Relaxed structures from a DFT study of an O vacancy in amorphous In-Ga-Zn oxide (In:Ga:Zn = 1:1:2)

They can include metastable forms and reference structures, such as a clean host or a free molecule. Learned potentials proposed many of the starting structures, and made any amorphous part.

A periodic cell (Ga18In18O89Zn36, charge +2), relaxed in r2SCAN:
161
Lattice="12.8336 0 0 0 12.8336 0 0 0 12.8336" pbc="T T T"
Zn 4.762 7.907 0.046
O 2.411 12.462 0.004
O 8.175 5.879 0.119
O 2.922 7.124 0.111
O 7.675 9.395 0.119
Zn 11.977 1.611 0.497
Zn 5.56 0.222 0.555
Zn 3.517 10.789 0.671
O 7.553 12.811 0.734
Zn 8.248 7.615 0.94
Ga 8.401 1.692 1.107
O 3.986 1.875 1.12
O 0.459 6.768 1.124
O 12.501 12.678 1.103
O 1.902 9.893 1.227
O 10.217 1.44 1.31
O 1.067 2.269 1.285
Ga 2.365 0.912 1.419
O 10.226 7.83 1.409
O 9.843 10.769 1.392
Zn 7.792 10.859 1.423
O 4.937 11.594 1.628
O 5.759 4.41 1.686
Ga 2.214 6.298 1.671
O 5.144 7.624 1.857
Zn 4.019 3.519 2.244
In 10.79 12.467 2.252
O 2.558 4.771 2.64
Zn 10.595 9.414 2.552
In 11.639 6.693 2.66
O 7.96 2.18 2.827
Zn 0.916 3.588 2.767
In 6.228 6.074 2.834
O 7.663 7.514 2.76
Zn 1.292 9.165 2.934
O 12.084 4.73 2.984
O 2.515 0.197 3.102
O 2.547 7.559 3.109
O 12.218 8.646 3.239
O 7.089 10.576 3.184
Zn 6.519 3.179 3.418
Ga 4.341 8.158 3.384
Ga 5.339 11.136 3.358
O 9.27 12.515 3.733
O 12.071 12.253 3.87
O 4.749 2.799 3.993
O 4.203 9.839 4.015
Zn 1.137 12.073 3.956
Ga 8.651 7.872 4.205
O 9.55 9.489 4.215
Zn 3.892 0.92 4.266
O 9.933 6.495 4.254
Ga 8.48 10.985 4.305
O 7.219 4.887 4.381
In 9.11 1.612 4.536
O 0.375 2.879 4.549
O 4.948 6.698 4.473
O 1.134 10.212 4.582
O 5.363 12.483 4.607
O 10.003 3.523 4.681
Ga 11.824 4.062 4.709
Ga 9.022 5.026 4.947
In 2.675 6.348 4.969
O 0.633 6.405 4.996
Zn 12.032 9.479 4.994
Zn 2.772 9.835 5.541
Ga 11.689 12.55 5.635
O 7.413 1.429 5.809
O 7.637 7.843 5.77
O 3.193 1.521 5.948
Zn 1.345 2.003 5.941
O 10.511 1.044 6.039
O 7.796 11.237 6.026
Ga 6.545 12.665 5.999
In 4.392 3.161 6.125
O 0.569 0.145 6.234
In 6.408 5.988 6.201
O 3.065 8.048 6.237
O 11.163 10.85 6.199
O 3.389 4.968 6.272
O 11.412 8.05 6.407
O 11.697 4.84 6.463
Ga 12.533 6.557 6.519
O 8.572 5.554 6.691
O 2.968 11.376 6.73
Zn 9.506 7.513 6.936
Zn 7.099 9.385 6.897
O 6.14 3.941 7.048
Zn 9.481 11.117 7.239
Zn 7.382 2.44 7.409
O 5.284 9.68 7.416
Ga 4.26 8.12 7.62
Zn 11.887 9.567 7.602
Ga 1.421 12 7.562
O 1.308 3.119 7.67
Zn 12.316 3.556 7.703
O 5.757 12.566 7.665
O 8.861 9.336 7.769
Ga 4.429 11.278 7.766
Zn 10.304 1.411 7.926
O 5.565 6.865 7.926
Zn 2.582 4.571 7.965
O 0.661 10.456 8.13
O 0.356 6.71 8.278
O 8.988 2.809 8.354
O 3.922 3.031 8.354
O 10.084 12.39 8.524
In 8.937 4.915 8.684
O 9.903 6.765 8.767
Zn 2.408 2.021 8.925
O 11.7 2.332 9.019
O 1.614 0.255 9.085
O 3.194 8.418 9.143
In 5.561 3.777 9.254
Ga 1.837 7.18 9.312
O 6.683 1.918 9.425
O 2.829 5.639 9.528
O 11.418 9.189 9.45
O 4.054 11.578 9.584
In 5.849 0.012 9.82
O 7.092 5.067 9.751
In 9.164 8.87 9.765
Zn 6.266 6.862 9.857
In 11.684 7.124 9.91
Zn 0.028 1.029 10.044
Zn 0.166 10.336 9.986
O 7.11 8.552 10.18
Ga 10.458 12.11 10.284
Zn 3.467 9.874 10.421
In 8.435 2.353 10.572
Zn 11.38 3.522 10.636
O 9.531 4.131 10.638
O 6.916 11.392 10.792
O 12.253 12.095 10.752
O 2.521 1.957 10.935
O 0.811 7.325 10.875
Zn 2.938 12.811 10.884
O 9.466 0.643 11.106
O 9.58 10.663 11.088
O 11.655 5.399 11.234
O 1.708 10.18 11.208
O 10.009 7.694 11.325
O 4.954 3.877 11.367
In 3.524 5.52 11.489
Ga 6.542 9.723 11.481
O 4.896 0.527 11.6
O 12.47 2.272 11.603
O 5.386 6.504 11.646
Zn 9.686 5.768 11.807
Zn 8.302 12.125 11.886
Zn 4.159 2.272 12.012
O 4.707 9.655 11.992
Zn 1.394 2.877 12.217
Zn 0.361 5.708 12.252
O 7.661 2.714 12.548
In 6.61 4.643 12.521
O 1.942 4.667 12.498
In 1.233 8.485 12.604
In 10.294 9.331 12.617
O 12.303 9.618 12.634
In 0.548 11.396 12.677

A periodic cell (Ga18In18O89Zn36, charge +2), relaxed in HSE06:
161
Lattice="12.8336 0 0 0 12.8336 0 0 0 12.8336" pbc="T T T"
Zn 4.747 7.887 0.047
O 2.399 12.461 0.013
O 8.167 5.873 0.095
O 2.906 7.109 0.109
O 7.681 9.393 0.117
Zn 5.576 0.19 0.542
Zn 11.978 1.597 0.493
Zn 3.499 10.793 0.683
O 7.563 12.805 0.73
Zn 8.251 7.602 0.935
Ga 8.405 1.686 1.115
O 3.968 1.892 1.114
O 0.454 6.769 1.121
O 12.478 12.654 1.086
O 1.895 9.876 1.226
O 10.216 1.428 1.312
O 1.053 2.258 1.274
Ga 2.366 0.922 1.418
O 10.229 7.827 1.397
Zn 7.806 10.847 1.428
O 9.856 10.762 1.391
O 4.922 11.597 1.636
O 5.778 4.426 1.707
Ga 2.204 6.306 1.678
O 5.14 7.624 1.863
Zn 4.026 3.524 2.246
In 10.787 12.464 2.25
O 2.542 4.753 2.581
In 11.623 6.696 2.64
Zn 10.577 9.399 2.559
O 7.966 2.173 2.835
Zn 0.902 3.59 2.76
O 7.666 7.499 2.757
In 6.215 6.09 2.856
Zn 1.281 9.144 2.935
O 12.074 4.753 2.994
O 2.508 0.217 3.102
O 2.55 7.548 3.119
O 12.205 8.629 3.24
O 7.088 10.593 3.184
Zn 6.537 3.203 3.413
Ga 4.335 8.16 3.383
Ga 5.34 11.141 3.359
O 9.274 12.513 3.733
Zn 1.129 12.076 3.944
O 12.064 12.257 3.862
O 4.764 2.812 3.993
O 4.212 9.84 4.007
Ga 8.639 7.865 4.208
O 9.526 9.484 4.208
Zn 3.902 0.93 4.264
O 9.921 6.496 4.251
Ga 8.478 10.99 4.304
O 7.216 4.908 4.391
In 9.111 1.604 4.54
O 0.36 2.886 4.543
O 4.945 6.711 4.479
O 1.139 10.211 4.57
O 5.364 12.478 4.617
O 9.99 3.523 4.684
Ga 11.81 4.061 4.704
Ga 9.021 5.032 4.951
O 0.667 6.431 5.034
In 2.689 6.394 5.014
Zn 12.048 9.46 5
Zn 2.781 9.863 5.534
Ga 11.69 12.547 5.626
O 7.433 1.404 5.817
O 7.642 7.835 5.777
O 3.2 1.554 5.934
Zn 1.345 2.008 5.931
O 10.513 1.039 6.03
O 7.794 11.232 6.023
Ga 6.546 12.658 6.007
In 4.386 3.186 6.112
O 0.567 0.144 6.228
In 6.424 5.987 6.221
O 3.085 8.082 6.246
O 11.167 10.847 6.192
O 3.393 4.98 6.27
O 11.421 8.048 6.417
O 11.708 4.843 6.451
Ga 12.538 6.556 6.53
O 8.572 5.546 6.697
O 2.967 11.383 6.751
Zn 7.103 9.381 6.902
O 6.133 3.935 7.035
Zn 9.513 7.514 6.955
Zn 9.483 11.113 7.234
Zn 7.383 2.452 7.391
O 5.29 9.692 7.438
Ga 4.267 8.137 7.633
Zn 11.885 9.572 7.61
Ga 1.413 12.009 7.563
O 1.325 3.129 7.665
Zn 12.34 3.564 7.697
O 5.761 12.562 7.674
O 8.864 9.333 7.788
Ga 4.428 11.284 7.778
Zn 10.296 1.41 7.922
O 5.569 6.879 7.917
Zn 2.604 4.577 7.971
O 0.65 10.474 8.136
O 0.353 6.71 8.292
O 8.975 2.81 8.356
O 3.937 3.046 8.359
O 10.082 12.386 8.522
In 8.931 4.906 8.685
O 9.903 6.745 8.777
Zn 2.42 2.027 8.919
O 11.696 2.344 9.002
O 1.607 0.27 9.075
O 3.186 8.42 9.144
In 5.576 3.751 9.263
Ga 1.832 7.183 9.325
O 6.684 1.905 9.447
O 2.832 5.654 9.535
O 11.415 9.178 9.452
O 4.057 11.585 9.592
O 7.083 5.063 9.712
In 5.854 0 9.827
In 9.167 8.87 9.775
Zn 6.267 6.856 9.865
In 11.679 7.125 9.907
Zn 0.012 1.027 10.03
Zn 0.164 10.339 9.99
O 7.123 8.545 10.192
Ga 10.452 12.106 10.278
Zn 3.47 9.872 10.428
In 8.43 2.353 10.578
Zn 11.378 3.522 10.63
O 9.522 4.119 10.631
O 12.242 12.094 10.747
O 6.906 11.388 10.805
O 2.535 1.95 10.932
O 0.8 7.341 10.876
Zn 2.942 12.816 10.892
O 9.452 0.641 11.084
O 9.584 10.658 11.085
O 11.651 5.404 11.217
O 1.708 10.182 11.219
O 10.013 7.705 11.325
O 4.977 3.875 11.375
In 3.528 5.504 11.482
Ga 6.546 9.714 11.486
O 4.907 0.522 11.6
O 12.458 2.264 11.595
O 5.375 6.484 11.649
Zn 9.685 5.768 11.791
Zn 8.308 12.12 11.879
Zn 4.168 2.266 12.01
O 4.716 9.637 11.991
Zn 1.384 2.862 12.203
Zn 0.365 5.723 12.235
O 1.929 4.656 12.429
In 6.61 4.63 12.55
O 7.672 2.715 12.557
In 1.231 8.486 12.603
In 10.308 9.335 12.613
O 12.308 9.618 12.627
In 0.547 11.389 12.676

A periodic cell (Ga18In18O89Zn36, charge +2), relaxed in r2SCAN:
161
Lattice="12.8336 0 0 0 12.8336 0 0 0 12.8336" pbc="T T T"
Zn 5.008 7.891 0.021
O 7.891 9.369 0.007
O 2.433 12.498 0.017
O 11.53 5.364 0.105
O 8.105 5.983 0.161
Zn 5.561 0.127 0.442
O 7.556 12.69 0.58
O 12.308 12.75 0.822
O 4.179 1.791 1.048
Zn 8.083 7.659 1.101
Ga 8.234 1.575 1.161
O 0.728 7.092 1.153
O 10.044 1.353 1.341
O 10.146 7.792 1.259
O 1.73 10.015 1.34
Zn 3.284 11.03 1.287
Ga 2.525 0.966 1.386
O 1.292 2.303 1.407
O 5.559 4.593 1.431
Ga 2.323 6.184 1.386
O 9.934 10.649 1.445
Zn 7.892 10.819 1.369
O 5.011 11.559 1.631
O 5.574 7.736 1.834
In 11.703 6.488 1.916
Zn 4.196 3.426 2.188
In 10.853 12.402 2.227
O 2.703 4.771 2.564
Zn 10.377 9.142 2.659
O 7.71 1.899 2.842
Zn 0.952 3.542 2.784
Zn 1.166 8.748 2.826
In 6.329 5.871 2.855
O 8.015 7.026 2.95
O 2.707 7.48 2.912
O 2.667 12.791 2.945
O 12.358 4.95 3.143
O 7.173 10.587 3.14
Ga 4.431 8.167 3.191
O 12.095 8.437 3.185
Ga 5.451 11.164 3.38
Zn 1.189 11.815 3.585
O 9.415 12.408 3.745
Zn 6.392 2.763 3.805
O 12.276 12.498 3.781
O 4.258 9.836 3.908
O 4.504 2.621 4.006
O 4.874 6.725 4.328
O 9.398 9.312 4.349
Ga 8.518 10.931 4.346
Zn 3.737 0.766 4.401
In 9.159 1.562 4.389
In 2.943 5.812 4.433
O 1.193 10.085 4.392
O 6.603 4.617 4.545
Ga 8.512 7.646 4.565
O 1.091 3.441 4.73
O 9.329 3.57 4.745
O 5.361 12.46 4.669
Zn 12.09 9.54 4.799
Ga 12.813 4.902 4.934
O 1.102 6.349 5.211
O 9.969 6.708 5.221
Zn 2.876 9.967 5.377
O 7.327 1.616 5.576
Ga 11.821 12.666 5.551
Ga 9.984 4.931 5.739
O 10.518 1.055 5.941
O 7.209 7.64 5.851
Zn 7.694 3.519 6.044
O 11.232 10.964 6.033
O 7.886 11.418 6.022
Ga 6.625 12.816 5.992
O 3.116 1.427 6.101
Zn 1.312 2.181 6.165
In 4.394 3.006 6.221
O 3.664 5.015 6.224
In 5.903 5.937 6.154
O 11.713 4.782 6.381
O 2.808 8.252 6.405
O 12.21 8.406 6.389
O 0.477 0.397 6.507
Ga 1.037 7.594 6.552
O 3.054 11.463 6.638
Zn 10.346 7.742 6.816
O 6.084 3.927 7.08
O 8.704 4.822 7.061
Zn 7.171 9.105 7.117
Zn 9.531 11.229 7.149
O 5.325 9.694 7.361
Zn 12.074 10.018 7.54
O 9.085 9.334 7.563
Ga 1.604 12.206 7.575
O 5.801 12.671 7.634
Ga 4.19 8.249 7.69
Ga 4.52 11.33 7.697
Zn 10.508 1.48 7.78
O 1.269 3.332 7.863
Zn 2.753 4.676 7.933
O 5.389 6.889 7.973
Zn 12.388 4.186 8.136
O 0.785 6.92 8.226
O 0.875 10.672 8.2
O 4.003 3.054 8.434
O 10.237 12.483 8.473
O 10.112 6.858 8.555
O 10.735 3.062 8.734
In 9.194 4.999 9.001
O 1.905 0.371 9.146
Zn 2.429 2.265 9.113
In 5.853 3.594 9.18
O 3.291 8.491 9.284
O 11.589 9.264 9.286
Ga 2.052 7.179 9.517
O 4.217 11.559 9.529
O 7.065 1.869 9.578
O 2.948 5.6 9.595
In 9.401 8.813 9.598
In 11.898 7.17 9.681
In 6.027 0.019 9.756
O 7.22 5.039 9.821
Zn 6.314 6.828 9.776
O 7.339 8.51 9.941
O 12.333 5.102 9.959
Zn 0.361 10.281 10.021
Ga 10.667 12.102 10.202
Zn 0.561 0.935 10.458
Zn 3.711 9.924 10.533
Zn 11.398 3.551 10.619
O 7.139 11.378 10.639
O 12.439 12.1 10.717
In 8.587 2.349 10.876
O 9.588 4.191 10.93
O 0.857 7.319 10.931
Zn 3.102 12.714 10.874
O 9.762 10.666 10.988
O 2.377 2.017 11.112
O 9.808 0.658 11.247
O 10.267 7.611 11.169
O 5.031 3.806 11.26
Ga 6.802 9.666 11.294
O 1.901 10.221 11.25
O 4.93 0.522 11.477
O 12.45 2.261 11.529
In 3.669 5.452 11.508
O 5.51 6.472 11.561
O 5.063 9.522 11.83
Zn 8.49 12.053 11.812
Zn 0.254 5.606 11.88
Zn 4.186 2.265 11.955
Zn 9.832 5.88 12.222
Zn 1.27 2.99 12.439
In 6.65 4.705 12.412
O 12.385 9.607 12.387
O 1.944 4.821 12.591
In 1.396 8.54 12.57
In 10.369 9.273 12.554
Zn 11.293 1.294 12.725
O 7.604 2.697 12.66
In 0.588 11.379 12.705
O 3.144 7.184 12.83

A periodic cell (Ga18In18O89Zn36, charge +2), relaxed in HSE06:
161
Lattice="12.8336 0 0 0 12.8336 0 0 0 12.8336" pbc="T T T"
O 7.834 9.366 0.017
O 2.434 12.517 0.001
O 11.509 5.276 0.096
O 8.145 5.985 0.079
Zn 5.584 0.153 0.489
O 7.567 12.682 0.66
O 12.264 12.684 0.824
O 0.69 6.972 1.01
Zn 8.141 7.648 1.024
O 4.24 1.816 1.076
Zn 3.331 10.987 1.081
Ga 8.242 1.567 1.243
O 10.183 7.752 1.224
O 1.765 9.992 1.252
Ga 2.586 0.977 1.379
O 10.051 1.332 1.385
O 1.333 2.288 1.355
Ga 2.366 6.232 1.387
Zn 7.843 10.781 1.403
O 5.618 4.664 1.471
O 9.892 10.587 1.469
O 4.994 11.556 1.634
O 5.372 7.839 1.846
In 11.706 6.468 1.911
In 10.805 12.347 2.217
Zn 4.341 3.422 2.253
O 2.787 4.808 2.533
Zn 1.043 3.555 2.703
Zn 10.347 9.076 2.665
In 6.183 6.105 2.826
Zn 1.14 8.89 2.799
O 7.693 1.88 2.926
O 7.961 7.13 2.883
O 2.558 7.503 2.885
O 2.707 0.092 2.993
O 12.389 4.936 3.091
Ga 4.238 8.242 3.215
O 12.103 8.422 3.161
O 7.12 10.511 3.16
Ga 5.409 11.144 3.378
Zn 1.231 11.948 3.594
O 12.255 12.476 3.722
Zn 6.767 3.22 3.849
O 9.386 12.3 3.781
O 4.154 9.897 3.933
O 4.825 2.715 4.046
Zn 3.924 0.891 4.331
O 4.712 6.839 4.346
Ga 8.489 10.802 4.34
In 2.903 5.75 4.435
O 9.394 9.186 4.381
O 1.166 10.179 4.365
In 9.087 1.437 4.457
O 6.658 4.986 4.493
O 1.257 3.518 4.643
Ga 8.438 7.525 4.569
O 5.394 12.431 4.671
Zn 12.108 9.573 4.778
O 9.015 3.478 4.863
Ga 0.009 4.862 4.873
O 1.097 6.307 5.261
O 9.728 6.483 5.419
Zn 2.805 10.029 5.431
Ga 11.853 12.672 5.487
O 7.47 1.394 5.839
O 7.131 7.713 5.83
O 10.582 1.086 5.89
Ga 9.936 4.691 5.85
O 3.256 1.506 6.036
O 11.223 10.994 6.005
O 7.798 11.22 6.02
Ga 6.594 12.674 6.047
Zn 1.458 2.231 6.093
In 5.844 6.019 6.132
In 4.553 3.044 6.204
O 11.724 4.538 6.239
O 3.768 5.02 6.186
O 12.152 8.39 6.343
O 0.546 0.441 6.358
O 2.721 8.312 6.457
Zn 7.867 3.111 6.592
Ga 0.985 7.588 6.559
O 3.026 11.519 6.676
Zn 10.237 7.806 6.763
Zn 7.131 9.275 6.978
O 6.245 3.999 7.058
Zn 9.51 11.214 7.123
O 5.248 9.71 7.414
O 9.327 3.975 7.495
Zn 12.033 10.001 7.51
O 9.049 9.365 7.556
Ga 1.57 12.291 7.554
Ga 4.124 8.265 7.724
O 5.799 12.592 7.695
Zn 10.679 1.341 7.751
O 1.42 3.407 7.766
Ga 4.449 11.339 7.768
Zn 2.887 4.719 7.911
Zn 12.423 3.983 8.021
O 5.286 6.874 7.981
O 0.796 10.766 8.133
O 0.73 6.973 8.249
O 4.127 3.106 8.403
O 9.944 7.008 8.517
O 10.128 12.425 8.484
O 11.727 2.281 8.958
O 1.792 0.49 9.105
Zn 2.499 2.327 9.08
In 9.302 5.155 9.146
In 5.936 3.668 9.186
O 3.231 8.488 9.33
O 11.561 9.271 9.268
O 11.678 5.084 9.497
Ga 1.994 7.172 9.544
O 7.038 1.884 9.592
O 2.891 5.599 9.613
In 11.829 7.176 9.613
In 9.337 8.851 9.588
O 4.117 11.646 9.574
O 7.274 5.163 9.715
In 5.993 0.031 9.79
Zn 6.299 6.886 9.77
Zn 0.308 10.362 9.943
Zn 0.102 1.089 9.973
O 7.299 8.557 9.985
Ga 10.579 12.081 10.214
Zn 3.635 9.988 10.53
Zn 11.474 3.541 10.636
O 7.1 11.409 10.689
O 12.365 12.136 10.655
Zn 3.026 0.105 10.857
O 9.593 3.987 10.878
O 0.742 7.215 10.927
In 8.513 2.259 10.963
O 9.711 10.624 11
O 2.6 2.121 11.056
O 10.253 7.604 11.144
O 1.802 10.202 11.209
O 9.752 0.611 11.283
O 5.143 3.869 11.256
Ga 6.744 9.7 11.318
O 4.971 0.539 11.52
In 3.692 5.454 11.486
O 12.51 2.287 11.602
O 5.499 6.503 11.582
O 4.992 9.596 11.843
Zn 8.461 12.033 11.872
Zn 4.332 2.315 11.983
Zn 0.341 5.707 12.184
Zn 9.873 5.867 12.193
Zn 1.377 2.92 12.354
In 6.661 4.727 12.478
In 1.324 8.552 12.523
In 10.367 9.265 12.54
O 12.354 9.638 12.453
O 2.026 4.781 12.582
In 0.57 11.434 12.613
O 7.582 2.685 12.749
Zn 11.382 1.352 12.818
O 3.082 7.214 12.775
Zn 4.932 7.939 12.823

A periodic cell (Ga18In18O89Zn36), relaxed in r2SCAN:
161
Lattice="12.8336 0 0 0 12.8336 0 0 0 12.8336" pbc="T T T"
O 7.888 9.312 0.046
O 3.018 7.198 0.074
Zn 4.88 7.861 0.074
In 12.784 11.722 0.114
Zn 5.708 12.27 0.058
O 8.127 5.872 0.195
O 1.913 12.631 0.199
O 11.405 4.94 0.336
Zn 11.427 2.887 0.624
O 7.619 12.721 0.661
O 0.511 6.967 0.983
Zn 8.193 7.6 1.007
Ga 8.306 1.665 1.109
O 3.564 2.14 1.108
O 10.225 7.788 1.199
O 9.981 10.659 1.327
Zn 2.965 11.263 1.288
O 10.177 1.623 1.373
Ga 2.159 6.203 1.442
O 1.578 9.998 1.422
Zn 8.004 10.82 1.355
Ga 2.082 1.148 1.497
O 0.664 2.369 1.486
O 5.552 4.619 1.504
O 4.801 11.503 1.566
O 5.413 7.785 1.889
In 10.984 12.561 2.03
In 11.602 6.446 2.053
Zn 4.114 3.553 2.268
Zn 10.486 9.23 2.532
O 2.506 4.785 2.675
O 7.854 2.171 2.802
In 6.295 6.022 2.814
Zn 0.775 3.607 2.934
O 7.987 7.179 2.875
Zn 1.109 8.854 2.932
O 2.483 0.086 2.983
O 2.533 7.463 2.983
O 7.122 10.61 3.059
O 12.065 8.377 3.239
O 12.12 4.934 3.337
Ga 4.276 8.126 3.261
Ga 5.362 11.097 3.275
O 9.397 12.476 3.476
Zn 1.112 11.9 3.812
O 12.195 12.622 3.809
Zn 6.542 2.912 3.933
O 4.17 9.812 3.943
O 4.641 2.765 4.042
O 9.456 9.433 4.222
Ga 8.524 11.034 4.193
Zn 3.781 0.879 4.25
O 4.816 6.639 4.329
In 9.139 1.525 4.387
O 7.03 4.845 4.468
Ga 8.495 7.856 4.488
O 1.075 10.121 4.498
O 5.28 12.439 4.539
In 2.886 5.778 4.552
O 0.759 3.317 4.846
Zn 11.936 9.463 4.872
O 9.798 6.572 4.95
Ga 12.562 4.814 5.161
Ga 8.809 5.037 5.2
O 9.357 3.349 5.324
O 1.023 6.183 5.325
Zn 2.794 9.938 5.416
O 7.236 1.576 5.517
Ga 11.74 12.623 5.603
O 7.11 7.806 5.669
O 7.864 11.475 5.851
Ga 6.516 12.767 5.895
O 10.361 0.903 6.005
O 3.095 1.425 5.963
O 11.191 10.889 6.056
Zn 1.282 2.087 6.223
In 4.389 2.936 6.29
O 3.738 4.974 6.287
In 6.106 5.88 6.276
O 2.753 8.163 6.373
O 12.141 8.243 6.408
O 0.457 0.289 6.492
Ga 1.001 7.501 6.599
O 11.651 5 6.732
Zn 10.759 6.783 6.665
O 2.886 11.418 6.682
Zn 7.904 2.954 6.816
O 8.152 5.352 6.922
Zn 7.069 9.215 6.978
O 6.114 3.736 7.113
Zn 9.431 11.305 7.127
O 5.187 9.652 7.205
Zn 11.919 9.873 7.598
Ga 4.436 11.293 7.606
O 5.748 12.599 7.56
Ga 4.143 8.185 7.664
O 8.736 9.625 7.744
Ga 1.447 12.099 7.697
O 1.393 3.34 7.822
Zn 10.444 1.541 7.858
Zn 2.827 4.664 8.005
O 5.381 6.869 7.992
Zn 12.537 4.137 8.252
O 0.78 6.903 8.303
O 0.691 10.584 8.332
O 8.98 2.835 8.435
O 10.273 12.439 8.421
O 3.933 2.95 8.472
O 10.071 6.787 8.512
In 8.941 5.011 8.817
O 11.805 2.349 8.995
O 1.69 0.32 9.231
Zn 2.316 2.196 9.182
In 5.701 3.528 9.287
O 3.277 8.45 9.273
O 11.442 9.18 9.339
O 4.142 11.462 9.414
In 9.311 8.707 9.485
Ga 2.03 7.164 9.613
O 2.959 5.59 9.685
In 11.859 7.119 9.709
O 6.671 1.744 9.797
In 5.713 12.779 9.821
O 7.07 4.987 9.864
Zn 6.185 6.796 9.858
O 12.392 5.118 10.132
O 7.292 8.416 10.068
Zn 0.009 1.141 10.18
Zn 0.231 10.364 10.21
Ga 10.51 12.105 10.174
Zn 3.673 9.914 10.515
In 8.523 2.362 10.562
Zn 11.373 3.513 10.576
O 9.606 4.245 10.726
O 12.252 12.196 10.819
O 9.584 10.642 10.942
O 9.549 0.634 11.042
O 0.826 7.408 10.998
Zn 2.601 12.606 11.038
O 2.31 2.024 11.127
O 6.755 11.447 11.117
O 10.229 7.487 11.182
O 1.965 10.436 11.283
O 4.936 3.709 11.403
Ga 6.762 9.578 11.385
O 4.539 0.284 11.599
In 3.601 5.372 11.635
O 5.436 6.404 11.665
O 12.326 2.374 11.779
O 4.997 9.432 11.831
Zn 8.433 12.116 11.801
Zn 4.079 2.11 12.061
Zn 0.169 5.653 12.067
Zn 9.813 5.704 12.133
O 12.346 9.77 12.201
Zn 1.24 2.983 12.404
In 6.623 4.62 12.449
In 10.331 9.248 12.424
O 7.745 2.736 12.535
In 1.351 8.715 12.593
O 1.882 4.799 12.708

A periodic cell (Ga18In18O89Zn36), relaxed in HSE06:
161
Lattice="12.8336 0 0 0 12.8336 0 0 0 12.8336" pbc="T T T"
O 7.89 9.308 0.05
O 3.012 7.194 0.06
Zn 4.871 7.854 0.068
In 12.761 11.737 0.108
Zn 5.714 12.286 0.079
O 8.122 5.864 0.17
O 1.895 12.634 0.201
O 11.409 4.947 0.33
Zn 11.443 2.874 0.617
O 7.624 12.719 0.66
O 0.521 6.968 0.98
Zn 8.207 7.581 1.003
Ga 8.311 1.662 1.111
O 3.548 2.149 1.105
O 10.235 7.785 1.197
O 9.985 10.655 1.329
Zn 2.959 11.264 1.261
O 10.178 1.611 1.351
Ga 2.168 6.215 1.436
O 1.604 9.972 1.41
Zn 8.01 10.809 1.362
Ga 2.076 1.148 1.498
O 0.668 2.375 1.479
O 5.582 4.607 1.54
O 4.791 11.51 1.573
O 5.394 7.77 1.888
In 11.618 6.455 2.033
In 10.975 12.56 2.034
Zn 4.119 3.549 2.272
Zn 10.476 9.222 2.539
O 2.515 4.799 2.67
O 7.865 2.156 2.805
In 6.282 6.035 2.834
Zn 0.775 3.623 2.923
O 7.969 7.182 2.875
Zn 1.113 8.862 2.927
O 2.473 0.111 2.992
O 2.535 7.463 2.981
O 7.115 10.628 3.059
O 12.069 8.39 3.233
O 12.131 4.964 3.327
Ga 4.272 8.129 3.26
Ga 5.356 11.102 3.278
O 9.395 12.477 3.48
Zn 1.103 11.92 3.816
O 12.176 12.604 3.809
Zn 6.56 2.923 3.932
O 4.182 9.808 3.949
O 4.658 2.767 4.043
O 9.43 9.43 4.212
Ga 8.517 11.037 4.192
Zn 3.794 0.887 4.255
O 4.807 6.647 4.329
In 9.126 1.51 4.402
O 7.025 4.861 4.477
In 2.893 5.787 4.542
Ga 8.486 7.851 4.486
O 1.094 10.133 4.49
O 5.28 12.434 4.549
O 0.737 3.309 4.829
Zn 11.973 9.465 4.877
O 9.78 6.572 4.959
Ga 12.572 4.819 5.146
Ga 8.805 5.035 5.199
O 9.334 3.344 5.301
O 1.044 6.174 5.33
Zn 2.8 9.943 5.427
O 7.236 1.563 5.524
Ga 11.732 12.618 5.604
O 7.114 7.79 5.679
O 7.87 11.483 5.847
Ga 6.515 12.761 5.906
O 10.37 0.913 6.001
O 3.107 1.451 5.962
O 11.193 10.884 6.06
Zn 1.284 2.092 6.209
In 4.384 2.962 6.28
O 3.723 4.976 6.273
In 6.127 5.878 6.295
O 2.747 8.17 6.391
O 12.155 8.236 6.405
O 0.466 0.278 6.466
Ga 1.006 7.488 6.604
O 11.664 5.002 6.712
Zn 10.761 6.775 6.668
O 2.891 11.417 6.705
Zn 7.897 2.96 6.81
O 8.159 5.332 6.925
Zn 7.059 9.188 6.997
O 6.103 3.742 7.105
Zn 9.424 11.286 7.132
O 5.181 9.65 7.232
Zn 11.929 9.86 7.6
Ga 4.439 11.292 7.627
O 5.76 12.582 7.574
Ga 4.138 8.183 7.673
Ga 1.442 12.106 7.693
O 1.397 3.339 7.819
O 8.721 9.617 7.768
Zn 10.422 1.534 7.865
Zn 2.826 4.668 8.006
O 5.382 6.872 7.986
Zn 12.539 4.134 8.238
O 0.775 6.912 8.309
O 0.677 10.606 8.338
O 8.958 2.831 8.44
O 10.258 12.431 8.423
O 3.944 2.975 8.471
O 10.066 6.768 8.521
In 8.935 4.998 8.818
O 11.795 2.356 8.984
O 1.676 0.332 9.222
Zn 2.335 2.192 9.168
In 5.709 3.521 9.284
O 3.274 8.443 9.278
O 11.432 9.165 9.334
O 4.146 11.478 9.429
In 9.316 8.694 9.489
Ga 2.019 7.17 9.619
O 2.947 5.601 9.689
In 11.851 7.119 9.711
O 6.659 1.742 9.806
O 7.065 4.983 9.832
In 5.725 12.77 9.835
Zn 6.197 6.791 9.87
O 12.383 5.129 10.123
O 7.308 8.408 10.08
Zn 12.823 1.143 10.168
Zn 0.238 10.38 10.216
Ga 10.495 12.102 10.172
Zn 3.675 9.914 10.516
In 8.506 2.362 10.567
Zn 11.377 3.521 10.563
O 9.598 4.226 10.716
O 12.234 12.202 10.82
O 9.526 0.635 11.02
O 0.813 7.416 10.998
O 9.591 10.64 10.954
Zn 2.608 12.641 11.04
O 2.33 2.013 11.119
O 6.764 11.44 11.109
O 10.233 7.498 11.184
O 1.967 10.419 11.288
O 4.946 3.718 11.409
Ga 6.774 9.575 11.389
O 4.559 0.289 11.607
In 3.603 5.371 11.62
O 5.433 6.383 11.673
O 12.338 2.388 11.767
O 5.011 9.418 11.819
Zn 8.434 12.111 11.802
Zn 4.09 2.115 12.066
Zn 0.177 5.655 12.062
Zn 9.812 5.692 12.124
O 12.344 9.783 12.214
Zn 1.257 2.978 12.392
In 10.338 9.25 12.427
O 7.737 2.733 12.54
In 6.613 4.611 12.483
In 1.341 8.719 12.587
O 1.893 4.8 12.69
